Relaxed structures: bilayer NbCoTe2

The layers stand free in vacuum.

One layer alone (4 Co, 4 Nb and 8 Te atoms), relaxed in r2SCAN+rVV10:
16
Lattice="6.2886 0 0 0 7.8582 0 0 0 27" pbc="T T F"
Te 4.756 1.855 14.877
Te 4.677 5.784 14.877
Te 1.605 0.039 15.523
Te 1.539 3.969 15.523
Co 5.362 3.813 16.384
Co 4.071 7.742 16.384
Nb 3.051 2.192 17.098
Nb 0.093 6.121 17.098
Nb 6.196 1.425 17.29
Nb 3.237 5.354 17.29
Co 0.926 3.733 18.004
Co 2.219 7.662 18.004
Te 4.749 3.576 18.865
Te 4.683 7.505 18.865
Te 1.612 1.761 19.512
Te 1.533 5.69 19.512
